Relaxed surfaces of Zn7AgTlBe7S16 (Cm)

Miller indices refer to the conventional cell with roughly a = 14.9 Å, b = 7.4 Å, c = 12.8 Å, beta = 125.1°. A slab's termination, or an adsorbate's site, needn't be the most stable one. Unless it was free, the lattice is the bulk crystal's, which may come from another functional.

A (010) slab (3 Ag, 21 Be, 48 S, 3 Tl and 21 Zn atoms), relaxed in r2SCAN with the first 32 atoms held:
96
Lattice="12.7678 0 0 4.2121 12.1477 0 0 0 23.8347" pbc="T T F"
Zn 12.673 0.06 10.892
S 6.34 2.332 10.892
S 12.751 2.374 10.892
Be 4.293 3.033 10.892
Be 10.65 3.015 10.892
S 4.309 5.098 10.892
S 10.668 5.11 10.892
Zn 8.551 5.951 10.892
Ag 14.858 6.226 10.892
S 8.809 8.267 10.892
S 14.854 8.642 10.892
Tl 6.421 9.122 10.892
Be 12.764 9.16 10.892
S 12.677 11.243 10.892
S 6.332 11.617 10.892
Zn 10.54 12.107 10.892
S 9.421 2.256 12.534
S 3.249 2.381 12.744
Be 1.161 3.028 12.71
Be 7.318 3.067 12.728
S 7.445 5.177 12.73
Zn 5.266 5.956 12.741
Zn 11.783 6.124 12.66
S 11.739 8.455 12.733
Be 15.808 9.141 12.749
S 9.496 11.139 12.673
S 15.935 11.251 12.746
Zn 13.756 12.03 12.736
Zn 3.293 0.05 12.816
S 13.773 5.065 12.803
Be 9.651 9.102 12.767
S 5.143 8.33 12.942
S 10.66 5.597 6.851
S 12.995 11.068 6.892
S 4.24 5.16 7.013
S 6.477 11.171 7.003
S 13.162 2.18 7.207
S 6.333 2.58 7.336
Ag 6.791 0.207 7.353
S 14.863 8.381 7.379
S 8.471 8.504 7.385
Tl 10.956 3.247 7.523
Zn 8.658 6.299 7.595
Zn 4.551 12.092 7.575
Be 4.516 3.296 7.742
Zn 2.364 6.174 7.682
Be 6.621 9.281 7.666
Be 13.065 9.263 7.703
S 5.146 8.336 8.817
Zn 3.293 0.017 8.859
S 13.673 5.029 8.922
Zn 5.237 5.929 8.937
Zn 13.626 11.962 8.875
Zn 11.687 6.142 8.983
Be 9.618 9.159 9.044
S 9.535 11.201 9.047
S 15.885 11.252 9.046
S 3.214 2.373 9.116
Be 1.141 2.984 9.075
Be 7.282 3.024 9.07
S 7.434 5.157 9.064
S 11.71 8.463 9.109
Be 15.821 9.136 9.057
S 9.423 2.234 9.239
S 6.336 2.407 14.483
S 8.463 8.438 14.516
S 14.827 8.389 14.526
S 13.047 2.184 14.558
Be 4.279 3.039 14.561
S 4.208 5.146 14.62
S 10.61 5.484 14.62
Zn 14.834 5.997 14.648
Be 6.364 9.102 14.643
Be 12.741 9.125 14.563
S 6.387 11.194 14.599
S 12.694 11.195 14.566
Tl 10.631 2.987 14.684
Zn 8.378 6.098 14.696
Zn 4.238 11.958 14.713
Ag 10.325 12.029 14.962
Be 1.485 3.209 15.933
Be 7.529 3.204 15.927
Be 3.408 9.249 15.876
Be 9.768 9.306 15.963
Zn 3.571 0.066 16.132
Zn 5.572 6.221 16.067
Zn 12.103 6.335 16.131
Zn 13.982 12.107 16.128
S 3.283 2.339 16.284
S 5.26 8.447 16.314
S 11.689 8.53 16.285
S 9.244 2.176 16.627
S 7.473 5.129 16.601
S 13.912 5.101 16.628
S 15.966 11.15 16.612
S 9.382 10.951 17.025

A (20-1) slab (2 Ag, 14 Be, 32 S, 2 Tl and 14 Zn atoms), relaxed in r2SCAN with the first 30 atoms held:
64
Lattice="7.3845 0 0 -3.6922 10.4389 0 0 0 27.7277" pbc="T T F"
Zn 0 0.097 10.943
Be 0 5.222 11.024
S -1.841 6.466 11.001
S 1.841 6.466 11.001
Be 3.692 5.238 11.078
Zn 3.692 0.077 11.182
S 1.854 1.426 11.169
S 5.53 1.426 11.169
S 0 3.824 12.661
S 3.692 9.079 12.713
Be 1.857 2.757 12.811
Be 5.528 2.757 12.811
S 3.692 3.98 12.84
Zn -1.768 7.786 12.923
Zn 1.768 7.786 12.923
S 0 9.284 13.099
Ag 0 5.227 14.629
S 2.05 1.519 14.694
S 5.334 1.519 14.694
Tl 0 0.019 14.793
Be 3.692 0.078 14.792
Zn 3.692 5.371 14.762
S -1.911 6.784 14.942
S 1.911 6.784 14.942
S 0 9.181 16.536
Zn 1.849 2.8 16.697
Zn 5.536 2.8 16.697
S 3.692 4.136 16.709
Be -1.817 7.843 16.689
Be 1.817 7.843 16.689
Tl 0 10.025 7.176
S 1.596 1.235 7.299
S 5.788 1.235 7.299
S -1.747 7.162 7.308
S 1.747 7.162 7.308
Ag 3.692 5.766 7.688
Zn 0 5.859 7.796
Be 0 0.189 7.89
Zn 1.856 2.633 9.146
Zn 5.529 2.633 9.146
S 0 4.097 9.204
S 3.692 9.051 9.215
S 3.692 4.006 9.33
Be -1.822 7.839 9.286
Be 1.822 7.839 9.286
S 0 8.918 9.583
S 0 4.066 16.797
S 3.692 9.051 16.914
Be 3.692 5.349 18.434
S -1.824 6.517 18.358
S 1.824 6.517 18.358
Be 0 5.284 18.48
Zn 3.692 0.01 18.588
S 1.862 1.461 18.64
S 5.522 1.461 18.64
Zn 0 0.103 18.844
Be 1.849 3.173 19.78
Be 5.536 3.173 19.78
Zn -1.848 8.108 19.984
Zn 1.848 8.108 19.984
S 3.692 4.113 20.127
S 0 4.076 20.202
S 0 9.221 20.551
S 3.692 9.16 20.691

A (20-1) slab (2 Ag, 14 Be, 32 S, 2 Tl and 14 Zn atoms), relaxed in r2SCAN with the first 30 atoms held:
64
Lattice="7.3845 0 0 -3.6922 10.4389 0 0 0 27.7277" pbc="T T F"
Zn 0 0.097 10.943
Be 0 5.222 11.024
S -1.841 6.466 11.001
S 1.841 6.466 11.001
Be 3.692 5.238 11.078
Zn 3.692 0.077 11.182
S 1.854 1.426 11.169
S 5.53 1.426 11.169
S 0 3.824 12.661
S 3.692 9.079 12.713
Be 1.857 2.757 12.811
Be 5.528 2.757 12.811
S 3.692 3.98 12.84
Zn -1.768 7.786 12.923
Zn 1.768 7.786 12.923
S 0 9.284 13.099
Ag 0 5.227 14.629
S 2.05 1.519 14.694
S 5.334 1.519 14.694
Tl 0 0.019 14.793
Be 3.692 0.078 14.792
Zn 3.692 5.371 14.762
S -1.911 6.784 14.942
S 1.911 6.784 14.942
S 0 9.181 16.536
Zn 1.849 2.8 16.697
Zn 5.536 2.8 16.697
S 3.692 4.136 16.709
Be -1.817 7.843 16.689
Be 1.817 7.843 16.689
S 1.641 1.188 7.306
S 5.744 1.188 7.306
S -1.748 7.198 7.309
S 1.748 7.198 7.309
Tl 0 9.946 7.264
Ag 3.692 5.771 7.673
Zn 0 5.893 7.788
Be 0 0.176 7.881
Zn 1.86 2.636 9.14
Zn 5.524 2.636 9.14
S 0 4.101 9.178
S 3.692 9.053 9.222
S 3.692 4.014 9.32
Be -1.839 7.831 9.293
Be 1.839 7.831 9.293
S 0 8.887 9.63
S 0 4.066 16.797
S 3.692 9.053 16.915
Be 3.692 5.349 18.434
S -1.825 6.517 18.358
S 1.825 6.517 18.358
Be 0 5.284 18.48
Zn 3.692 0.01 18.587
S 1.862 1.461 18.64
S 5.522 1.461 18.64
Zn 0 0.104 18.849
Be 1.848 3.173 19.78
Be 5.536 3.173 19.78
Zn -1.849 8.108 19.984
Zn 1.849 8.108 19.984
S 3.692 4.112 20.127
S 0 4.077 20.202
S 0 9.22 20.55
S 3.692 9.159 20.693

A (010) slab (5 Ag, 35 Be, 80 S, 5 Tl and 35 Zn atoms), relaxed in r2SCAN with the first 64 atoms held:
160
Lattice="12.7678 0 0 4.2121 12.1477 0 0 0 31.2192" pbc="T T F"
S 9.421 2.256 12.534
S 3.249 2.381 12.744
Be 1.161 3.028 12.71
Be 7.318 3.067 12.728
S 7.445 5.177 12.73
Zn 5.266 5.956 12.741
Zn 11.783 6.124 12.66
S 11.739 8.455 12.733
Be 15.808 9.141 12.749
S 9.496 11.139 12.673
S 15.935 11.251 12.746
Zn 13.756 12.03 12.736
Zn 3.293 0.05 12.816
S 13.773 5.065 12.803
Be 9.651 9.102 12.767
S 5.143 8.33 12.942
Ag 6.368 0.152 14.584
S 13.087 2.193 14.584
S 6.364 2.568 14.584
Tl 10.698 3.048 14.584
Be 4.274 3.086 14.584
S 4.187 5.169 14.584
S 10.61 5.543 14.584
Zn 14.818 6.033 14.584
Zn 8.395 6.134 14.584
S 8.473 8.448 14.584
S 14.83 8.406 14.584
Be 6.372 9.089 14.584
Be 12.783 9.107 14.584
S 6.39 11.184 14.584
S 12.799 11.171 14.584
Zn 4.273 12.025 14.584
S 5.143 8.33 16.226
Zn 3.293 0.05 16.353
S 3.249 2.381 16.425
Be 7.318 3.067 16.441
S 13.773 5.065 16.366
S 7.445 5.177 16.439
Zn 5.266 5.956 16.428
S 11.739 8.455 16.436
Be 9.651 9.102 16.402
Be 15.808 9.141 16.42
S 15.935 11.251 16.422
Zn 13.756 12.03 16.433
Be 1.161 3.028 16.459
Zn 11.783 6.124 16.509
S 9.496 11.139 16.495
S 9.421 2.256 16.635
Zn 12.673 0.06 18.277
S 6.34 2.332 18.277
S 12.751 2.374 18.277
Be 4.293 3.033 18.277
Be 10.65 3.015 18.277
S 4.309 5.098 18.277
S 10.668 5.11 18.277
Zn 8.551 5.951 18.277
Ag 14.858 6.226 18.277
S 8.809 8.267 18.277
S 14.854 8.642 18.277
Tl 6.421 9.122 18.277
Be 12.764 9.16 18.277
S 12.677 11.243 18.277
S 6.332 11.617 18.277
Zn 10.54 12.107 18.277
S 10.655 5.58 6.802
S 13.028 11.04 6.859
S 4.269 5.144 6.996
S 6.488 11.14 6.979
S 13.152 2.111 7.225
Ag 6.847 0.203 7.328
S 6.348 2.567 7.393
S 14.883 8.363 7.425
S 8.487 8.484 7.431
Tl 10.972 3.244 7.519
Zn 8.677 6.274 7.602
Zn 4.554 12.021 7.583
Zn 2.398 6.152 7.677
Be 6.638 9.268 7.69
Be 13.082 9.253 7.718
Be 4.528 3.293 7.769
Zn 3.332 0.021 8.801
S 13.642 4.974 8.807
Zn 13.658 11.959 8.83
Zn 5.28 5.933 8.902
Zn 11.693 6.153 8.931
S 5.169 8.329 8.855
S 9.568 11.201 9.019
S 3.225 2.367 9.135
Be 1.139 2.94 9.076
Be 7.299 3.017 9.121
S 7.46 5.15 9.087
S 11.732 8.461 9.13
Be 15.821 9.097 9.123
Be 9.647 9.162 9.064
S 15.892 11.209 9.07
S 9.438 2.219 9.241
Ag 14.783 6.093 10.748
S 4.328 5.119 10.84
S 10.689 5.119 10.82
S 12.713 11.248 10.842
S 6.371 11.625 10.823
Zn 12.689 0.04 10.896
S 12.748 2.362 10.922
Be 4.301 3.042 10.949
Be 10.645 2.999 10.903
Zn 8.564 5.97 10.918
Tl 6.442 9.128 10.932
Zn 10.547 12.092 10.881
S 6.348 2.324 10.97
S 8.831 8.288 10.953
S 14.86 8.562 10.967
Be 12.788 9.154 10.955
S 9.445 2.261 19.914
Be 1.149 3.037 20.044
S 3.234 2.387 20.063
Be 7.345 3.037 20.052
Zn 5.287 5.952 20.118
Zn 11.765 6.1 20.064
S 11.738 8.439 20.059
Be 9.648 9.115 20.1
Be 15.839 9.15 20.083
S 9.541 11.179 20.138
Zn 13.751 12.04 20.118
Zn 3.293 0.046 20.191
S 7.48 5.168 20.164
S 15.95 11.277 20.187
S 13.79 5.084 20.266
S 5.156 8.333 20.31
S 6.346 2.403 21.83
S 13.058 2.189 21.94
Be 4.286 3.036 21.902
S 8.473 8.438 21.881
S 14.845 8.397 21.883
Be 12.75 9.117 21.909
S 12.704 11.187 21.946
S 4.226 5.143 21.997
S 10.623 5.483 22.041
Be 6.376 9.101 22.022
S 6.401 11.194 21.984
Tl 10.644 2.985 22.081
Zn 2.1 6.019 22.08
Zn 8.397 6.104 22.122
Zn 4.263 11.975 22.147
Ag 10.367 12.06 22.437
Be 3.416 9.251 23.247
Be 1.501 3.22 23.306
Be 7.526 3.197 23.289
Be 9.776 9.303 23.333
Zn 5.586 6.213 23.449
Zn 3.593 0.058 23.515
Zn 12.139 6.333 23.527
Zn 13.995 12.089 23.51
S 3.3 2.336 23.628
S 11.704 8.528 23.635
S 5.268 8.441 23.684
S 9.236 2.159 23.998
S 7.473 5.11 24.003
S 13.94 5.099 24.048
S 15.974 11.138 24.021
S 9.377 10.924 24.432
